Relaxed structures from a DFT study of C on O's site in Ga2O3 (C2/m)

They can include metastable forms and reference structures, such as a clean host or a free molecule. Learned potentials proposed many of the starting structures, and made any amorphous part.

A periodic cell (CGa68O101), relaxed in HSE06:
170
Lattice="-3.3507 -4.5598 -11.2842 -1.3888 -12.1593 5.641 -10.8679 6.0797 -5.6454" pbc="T T T"
Ga -13.514 -1.504 -15.259
Ga -13.51 1.525 -15.265
O -13.1 -4.562 -13.55
O -13.044 -1.519 -13.483
O -13.046 1.511 -13.489
Ga -10.171 -3.031 -12.939
Ga -10.177 0.006 -12.945
O -9.192 -4.553 -12.652
O -9.192 -1.511 -12.635
Ga -13.398 -6.082 -12.389
Ga -13.407 -3.054 -12.363
Ga -13.395 -0.006 -12.325
O -11.53 -6.073 -11.672
O -5.391 -4.55 -11.649
O -11.521 -3.049 -11.644
O -11.507 -0.005 -11.628
O -13.571 -7.59 -10.954
O -7.448 -6.062 -10.924
O -13.564 -4.551 -10.94
O -7.445 -3.034 -10.914
O -13.556 -1.526 -10.91
Ga -11.692 -7.592 -10.256
Ga -11.683 -10.632 -10.243
Ga -5.554 -6.071 -10.243
Ga -11.683 -4.558 -10.245
Ga -5.55 -3.041 -10.244
Ga -11.682 -1.525 -10.245
Ga -11.669 1.51 -10.225
O -9.788 -7.586 -9.911
O -3.64 -6.065 -9.904
O -9.776 -4.56 -9.916
O -9.784 -1.526 -9.89
O -9.763 1.513 -9.909
Ga -8.796 -9.105 -9.622
Ga -8.784 -6.077 -9.627
Ga -8.791 -3.042 -9.628
Ga -8.789 -0.012 -9.624
O -12.018 -12.151 -9.078
O -12.025 -9.11 -9.088
O -5.911 -7.581 -9.079
O -12.028 -6.069 -9.087
O -5.902 -4.553 -9.079
O -5.895 -1.526 -9.078
O -12.013 3.025 -9.073
O -11.965 -3.015 -9.039
O -11.955 -0.035 -9.029
O -8.332 -6.07 -7.851
O -8.329 -12.153 -7.844
O -8.335 -9.113 -7.848
O -8.431 -2.998 -7.83
O -8.428 -0.045 -7.826
Ga -5.448 -10.629 -7.317
Ga -11.564 -9.118 -7.313
Ga -5.437 -7.6 -7.311
Ga -11.566 -6.089 -7.309
Ga -5.416 -4.575 -7.313
Ga -11.621 -3.096 -7.255
Ga -5.395 -1.537 -7.316
Ga -11.563 3.051 -7.294
Ga -11.62 0.057 -7.246
O -4.444 -12.157 -7.11
O -10.579 -10.636 -7.014
O -4.452 -9.118 -7.011
O -10.575 -7.602 -7.018
O -4.431 -6.092 -7.019
O -10.575 -4.568 -6.998
O -4.423 -3.06 -7.024
O -10.572 1.529 -6.988
O -10.572 4.565 -7.015
Ga -8.667 -13.675 -6.69
Ga -8.668 -10.634 -6.692
Ga -8.664 -7.595 -6.691
Ga -8.653 -4.56 -6.68
Ga -2.517 -3.047 -6.693
Ga -8.65 1.52 -6.671
Ga -8.566 -1.521 -6.607
O -10.785 -1.52 -6.42
O -6.779 -13.679 -6.009
O -6.779 -10.644 -6.009
O -12.899 -9.132 -6.007
O -6.777 -7.606 -6.013
O -12.911 -6.116 -6.019
O -6.755 -4.581 -6.025
O -6.723 -1.526 -6.01
O -6.752 1.534 -6.014
O -8.832 -12.164 -5.273
O -8.827 -9.127 -5.279
O -8.822 -6.091 -5.281
O -2.682 -4.585 -5.264
O -8.752 -3.082 -5.294
O -2.697 -1.544 -5.286
O -8.75 0.04 -5.29
O -8.818 3.05 -5.273
C -11.13 -1.52 -4.883
Ga -6.945 -12.167 -4.603
Ga -6.944 -9.127 -4.601
Ga -13.066 -7.613 -4.602
Ga -6.935 -6.09 -4.607
Ga -6.917 -3.055 -4.581
Ga -6.915 0.019 -4.575
Ga -6.927 3.053 -4.597
O -5.028 -15.201 -4.27
O -5.029 -12.173 -4.322
O -5.036 -9.125 -4.279
O -11.155 -7.619 -4.27
O -5.027 -6.09 -4.284
O -11.171 -4.61 -4.272
O -5.018 -3.038 -4.292
O -5.019 0.001 -4.268
O -11.171 1.569 -4.264
Ga -10.218 -3.029 -4.068
Ga -10.218 -0.013 -4.065
Ga -4.034 -13.683 -3.998
Ga -4.053 -10.651 -4.013
Ga -10.163 -9.129 -3.976
Ga -4.044 -7.609 -3.983
Ga -10.166 -6.098 -3.983
Ga -4.05 -4.564 -3.997
Ga -4.032 -1.52 -3.985
O -7.283 -10.653 -3.439
O -7.282 -7.608 -3.444
O -7.256 -4.575 -3.441
O -7.259 -1.518 -3.447
O -7.255 1.54 -3.431
O -9.751 -3.04 -2.271
O -3.583 -13.689 -2.221
O -3.619 -10.664 -2.241
O -9.71 -9.13 -2.2
O -3.59 -7.6 -2.209
O -9.702 -6.091 -2.208
O -3.626 -4.539 -2.225
O -3.595 -1.514 -2.207
O -3.597 1.524 -2.198
Ga -6.808 -10.646 -1.668
Ga -6.835 -7.601 -1.669
Ga -6.823 -4.556 -1.663
Ga -6.825 -1.512 -1.671
O -5.825 -12.168 -1.389
O -5.84 -9.116 -1.379
O -5.849 -6.084 -1.369
O -11.971 -4.563 -1.375
O -5.848 -3.031 -1.374
Ga -3.919 -12.169 -1.056
Ga -3.945 -9.141 -1.073
Ga -3.951 -6.062 -1.065
Ga -10.055 -4.552 -1.085
Ga -10.052 -7.6 -1.041
Ga -3.937 -3.032 -1.047
Ga -3.93 0.002 -1.046
O -2.131 -9.267 -0.424
O -8.163 -7.595 -0.362
O -2.133 -5.929 -0.419
O -8.174 -4.548 -0.379
O -2.048 -3.004 -0.368
O -4.115 -10.678 0.355
O -4.069 -7.595 0.361
O -10.213 -6.075 0.358
O -4.124 -4.515 0.362
Ga -2.214 -10.659 1.038
Ga -2.217 -4.538 1.041
Ga -2.218 -7.598 1.06
O -6.405 -9.107 1.373
O -6.42 -6.074 1.371
Ga -5.427 -10.635 1.664
Ga -5.415 -7.587 1.658
O -2.558 -12.18 2.202
O -2.574 -9.143 2.203
O -2.575 -6.055 2.204
Ga -2.089 -12.16 3.974
Ga -2.095 -9.128 3.968

A periodic cell (CGa68O101, charge -1, net moment 1 μB), relaxed in HSE06:
170
Lattice="-3.3507 -4.5598 -11.2842 -1.3888 -12.1593 5.641 -10.8679 6.0797 -5.6454" pbc="T T T"
Ga -13.526 1.514 -15.256
O -13.065 -4.557 -13.503
O -13.073 -1.523 -13.488
O -13.091 1.506 -13.484
Ga -10.177 -3.036 -12.947
Ga -10.18 0.005 -12.944
O -9.191 -4.556 -12.66
O -9.193 -1.516 -12.652
Ga -13.397 -6.08 -12.348
Ga -13.407 -3.043 -12.336
Ga -13.413 -0.003 -12.323
O -11.519 -6.077 -11.679
O -11.519 -3.041 -11.652
O -5.404 -4.566 -11.618
O -11.517 -0.017 -11.648
O -13.567 -7.597 -10.94
O -7.443 -6.086 -10.922
O -13.571 -4.555 -10.943
O -7.439 -3.035 -10.913
O -13.576 -1.527 -10.92
Ga -11.674 1.537 -10.253
Ga -11.69 -10.634 -10.232
Ga -11.672 -7.599 -10.247
Ga -5.561 -6.084 -10.234
Ga -11.673 -4.558 -10.248
Ga -5.565 -3.046 -10.222
Ga -11.683 -1.516 -10.238
O -9.753 -7.61 -9.937
O -3.648 -6.085 -9.905
O -9.755 -4.556 -9.934
O -9.768 -1.524 -9.912
O -9.756 1.512 -9.913
Ga -8.774 -9.126 -9.624
Ga -8.787 -6.083 -9.625
Ga -8.779 -3.041 -9.616
Ga -8.78 -0.007 -9.623
O -12.041 -12.151 -9.074
O -12.018 -9.116 -9.085
O -5.891 -7.61 -9.087
O -11.959 -6.079 -9.127
O -5.907 -4.57 -9.071
O -12.015 -3.039 -9.087
O -5.875 -1.516 -9.069
O -12.009 0.008 -9.086
O -11.993 3.056 -9.089
O -8.32 -12.167 -7.851
O -8.277 -9.14 -7.861
O -8.291 -6.082 -7.863
O -8.291 -3.032 -7.853
O -8.32 -0.002 -7.85
Ga -5.434 -13.676 -7.299
Ga -5.442 -10.645 -7.319
Ga -11.556 -9.115 -7.304
Ga -5.444 -7.61 -7.31
Ga -11.546 -6.092 -7.314
Ga -5.449 -4.572 -7.299
Ga -11.564 -3.055 -7.305
Ga -5.409 -1.518 -7.291
Ga -11.555 -0.002 -7.313
Ga -11.558 3.043 -7.316
O -10.507 -7.631 -7.081
O -10.526 -4.547 -7.072
O -4.444 -12.156 -7.022
O -10.563 -10.645 -7.028
O -4.452 -9.127 -7.03
O -4.462 -6.093 -7.01
O -4.468 -3.061 -7.009
O -10.571 -1.525 -7.026
O -10.57 1.521 -7.017
O -10.572 4.56 -6.986
Ga -8.668 -13.679 -6.684
Ga -8.659 -10.645 -6.697
Ga -8.647 -7.608 -6.71
Ga -8.656 -4.562 -6.704
Ga -2.545 -3.039 -6.665
Ga -8.659 -1.522 -6.695
Ga -8.658 1.516 -6.686
O -6.778 -13.683 -6.005
O -6.773 -10.652 -6.012
O -12.903 -9.192 -6.034
O -6.785 -7.601 -6.012
C -12.951 -6.161 -6.041
O -6.788 -4.565 -6.001
O -6.77 -1.513 -6.007
O -6.769 1.515 -6.002
O -8.824 -12.168 -5.278
O -8.818 -9.141 -5.283
O -8.836 -6.079 -5.29
O -2.71 -4.598 -5.269
O -8.833 -3.034 -5.285
O -2.754 -1.655 -5.251
O -8.827 0.002 -5.287
O -8.829 3.037 -5.273
Ga -6.939 -12.163 -4.598
Ga -6.953 -9.119 -4.599
Ga -13.076 -7.54 -4.586
Ga -6.962 -6.077 -4.597
Ga -6.959 -3.041 -4.595
Ga -6.937 0.002 -4.602
Ga -6.957 3.047 -4.589
O -5.045 -15.219 -4.297
O -5.029 -12.162 -4.297
O -5.051 -9.095 -4.317
O -5.051 -6.077 -4.268
O -11.185 -4.566 -4.268
O -11.155 -1.519 -4.285
O -5.035 -0.002 -4.258
O -11.155 1.518 -4.28
O -11.128 -7.628 -4.206
O -5.069 -3.056 -4.247
Ga -4.057 -13.697 -4.018
Ga -4.069 -10.619 -4.031
Ga -10.148 -9.135 -3.969
Ga -4.055 -7.591 -3.982
Ga -10.185 -6.085 -3.995
Ga -4.054 -4.56 -3.985
Ga -10.187 -3.051 -3.996
Ga -4.058 -1.538 -3.977
Ga -10.168 -0.003 -3.991
Ga -10.174 3.039 -3.98
O -7.267 -10.643 -3.435
O -7.302 -7.597 -3.442
O -7.312 -4.56 -3.437
O -7.293 -1.514 -3.445
O -7.288 1.52 -3.436
O -3.644 -13.732 -2.251
O -3.668 -10.558 -2.264
O -9.691 -9.13 -2.19
O -3.604 -7.582 -2.209
O -9.716 -6.073 -2.21
O -3.591 -4.556 -2.21
O -9.718 -3.041 -2.223
O -3.61 -1.524 -2.196
O -3.611 1.524 -2.191
Ga -6.807 -10.636 -1.656
Ga -6.848 -7.584 -1.666
Ga -6.835 -4.552 -1.669
Ga -6.823 -1.516 -1.676
O -5.81 -12.152 -1.362
O -5.864 -9.093 -1.366
O -5.85 -6.07 -1.378
O -11.959 -4.55 -1.359
O -5.843 -3.039 -1.38
Ga -3.88 -12.131 -1.143
Ga -10.053 -7.594 -1.054
Ga -3.932 -6.071 -1.051
Ga -10.05 -4.556 -1.055
Ga -3.943 -9.103 -1.036
Ga -3.93 -3.04 -1.047
Ga -3.929 -0.003 -1.046
O -2.043 -9.097 -0.375
O -8.179 -7.586 -0.359
O -2.033 -6.073 -0.375
O -8.17 -4.555 -0.367
O -2.035 -3.041 -0.371
O -4.137 -10.508 0.406
O -4.096 -7.568 0.361
O -10.224 -6.076 0.367
O -4.088 -4.56 0.354
Ga -2.199 -7.607 1.028
Ga -2.197 -4.565 1.031
Ga -2.277 -10.666 1.102
O -6.453 -9.101 1.394
O -6.423 -6.078 1.371
Ga -5.462 -10.625 1.676
Ga -5.434 -7.598 1.658
O -2.532 -9.106 2.214
O -2.534 -6.084 2.189
O -2.63 -12.14 2.312
Ga -2.082 -12.154 4.038

A periodic cell (CGa68O101, charge -2), relaxed in HSE06:
170
Lattice="-3.3507 -4.5598 -11.2842 -1.3888 -12.1593 5.641 -10.8679 6.0797 -5.6454" pbc="T T T"
Ga -13.506 -1.516 -15.258
Ga -13.511 1.521 -15.267
O -13.055 -4.535 -13.522
O -13.036 -1.511 -13.483
O -13.058 1.514 -13.49
Ga -10.184 -3.024 -12.928
Ga -10.18 0.014 -12.932
O -9.187 -1.505 -12.671
O -9.209 -4.552 -12.643
Ga -13.398 -6.079 -12.421
Ga -13.387 -3.052 -12.353
Ga -13.39 -0.009 -12.319
O -5.391 -4.555 -11.659
O -11.536 -6.078 -11.649
O -11.518 -3.038 -11.628
O -11.515 0.013 -11.631
O -13.57 -7.607 -10.931
O -7.456 -6.055 -10.922
O -13.574 -4.561 -10.938
O -7.446 -3.042 -10.918
O -13.552 -1.519 -10.913
Ga -5.546 -6.078 -10.255
Ga -11.665 -10.628 -10.238
Ga -11.695 -7.584 -10.245
Ga -11.704 -4.54 -10.213
Ga -5.555 -3.045 -10.25
Ga -11.681 -1.525 -10.16
Ga -11.684 1.495 -10.204
O -9.747 -1.521 -9.989
O -9.786 -7.584 -9.898
O -3.631 -6.072 -9.91
O -9.78 -4.552 -9.902
O -9.763 1.509 -9.901
Ga -8.779 -9.099 -9.614
Ga -8.789 -6.068 -9.617
Ga -8.785 -3.035 -9.605
Ga -8.778 -0.013 -9.601
O -12.006 -12.141 -9.073
O -12.015 -9.11 -9.076
O -5.914 -7.577 -9.087
O -12.031 -6.073 -9.072
O -5.882 -4.566 -9.092
O -5.889 -1.53 -9.091
O -12.017 3.026 -9.071
O -12.022 -3.048 -9.03
O -12.014 0.005 -9.032
O -8.252 -3.048 -7.859
O -8.245 0.008 -7.856
O -8.332 -12.15 -7.836
O -8.36 -9.101 -7.831
O -8.323 -6.077 -7.844
Ga -5.444 -10.628 -7.323
Ga -11.567 -9.104 -7.298
Ga -5.436 -7.606 -7.32
Ga -11.567 -6.053 -7.295
Ga -5.431 -4.58 -7.317
O -10.452 -1.519 -7.335
Ga -5.459 -1.542 -7.311
Ga -11.554 3.019 -7.293
Ga -11.532 -3 -7.199
Ga -11.527 -0.034 -7.199
O -4.469 -12.164 -7.039
O -10.58 -10.625 -7.003
O -4.443 -9.118 -7.012
O -10.585 -7.583 -7.005
O -4.433 -6.095 -7.025
O -10.55 -4.556 -7.005
O -4.452 -3.056 -7.031
O -10.539 1.519 -7.006
O -10.571 4.552 -7.017
Ga -8.671 -13.678 -6.688
Ga -8.666 -10.632 -6.683
Ga -8.673 -7.586 -6.677
Ga -8.642 -4.546 -6.683
Ga -2.541 -3.051 -6.684
Ga -8.655 -1.519 -6.662
Ga -8.631 1.509 -6.676
O -6.784 -13.688 -6.009
O -6.777 -10.636 -6.004
O -12.909 -9.129 -6.002
O -6.773 -7.614 -6.013
O -12.922 -6.137 -6.019
O -6.749 -4.608 -6.01
O -6.769 -1.526 -5.999
O -6.738 1.562 -5.998
O -8.828 -12.156 -5.276
O -8.827 -9.125 -5.265
O -8.819 -6.107 -5.267
O -2.707 -4.565 -5.278
O -8.775 -3.096 -5.298
O -2.718 -1.551 -5.28
O -8.77 0.054 -5.297
O -8.807 3.066 -5.267
C -11.24 -1.522 -4.675
Ga -6.947 -12.166 -4.602
Ga -6.935 -9.123 -4.602
Ga -13.07 -7.62 -4.604
Ga -6.932 -6.089 -4.603
Ga -6.964 -3.042 -4.585
Ga -6.955 0.015 -4.581
Ga -6.915 3.056 -4.589
O -5.03 -15.208 -4.277
O -5.04 -12.182 -4.306
O -5.026 -9.121 -4.284
O -11.155 -7.623 -4.26
O -5.023 -6.095 -4.285
O -5.05 -3.03 -4.302
O -5.045 0.007 -4.266
O -11.182 1.578 -4.251
O -11.188 -4.625 -4.249
Ga -10.285 -2.987 -4.051
Ga -10.28 -0.06 -4.052
Ga -4.042 -13.689 -3.993
Ga -4.058 -10.658 -4.02
Ga -10.165 -9.134 -3.964
Ga -4.03 -7.608 -3.985
Ga -10.168 -6.095 -3.973
Ga -4.072 -4.552 -4.009
Ga -4.063 -1.515 -3.988
O -7.257 -10.641 -3.439
O -7.263 -7.607 -3.435
O -7.246 -4.579 -3.432
O -7.274 -1.513 -3.434
O -7.252 1.548 -3.426
O -3.6 -13.7 -2.215
O -3.662 -10.691 -2.245
O -9.692 -9.119 -2.195
O -3.593 -7.602 -2.21
O -9.698 -6.098 -2.198
O -3.668 -4.517 -2.239
O -9.71 -3.07 -2.235
O -3.62 -1.508 -2.211
O -3.623 1.514 -2.194
Ga -6.804 -10.647 -1.662
Ga -6.812 -7.603 -1.659
Ga -6.813 -4.559 -1.655
Ga -6.848 -1.507 -1.659
O -5.855 -12.189 -1.381
O -5.822 -9.119 -1.372
O -5.829 -6.084 -1.359
O -11.969 -4.574 -1.372
O -5.863 -3.021 -1.364
Ga -3.943 -12.181 -1.051
Ga -3.91 -9.152 -1.082
Ga -3.911 -6.055 -1.076
Ga -10.047 -4.554 -1.073
Ga -10.047 -7.604 -1.032
Ga -3.946 -3.026 -1.047
Ga -3.945 0.002 -1.04
O -2.121 -9.339 -0.46
O -2.117 -5.857 -0.463
O -8.146 -7.587 -0.357
O -8.156 -4.564 -0.358
O -2.049 -2.984 -0.379
O -4.13 -10.704 0.349
O -4.036 -7.594 0.37
O -10.207 -6.076 0.365
O -4.128 -4.494 0.354
Ga -2.217 -10.659 1.027
Ga -2.211 -4.55 1.028
Ga -2.229 -7.604 1.182
O -6.39 -9.096 1.372
O -6.399 -6.073 1.381
Ga -5.432 -10.637 1.664
Ga -5.387 -7.584 1.659
O -2.568 -12.194 2.199
O -2.704 -9.21 2.241
O -2.703 -5.994 2.242
Ga -2.087 -12.172 3.965
Ga -2.096 -9.14 3.962
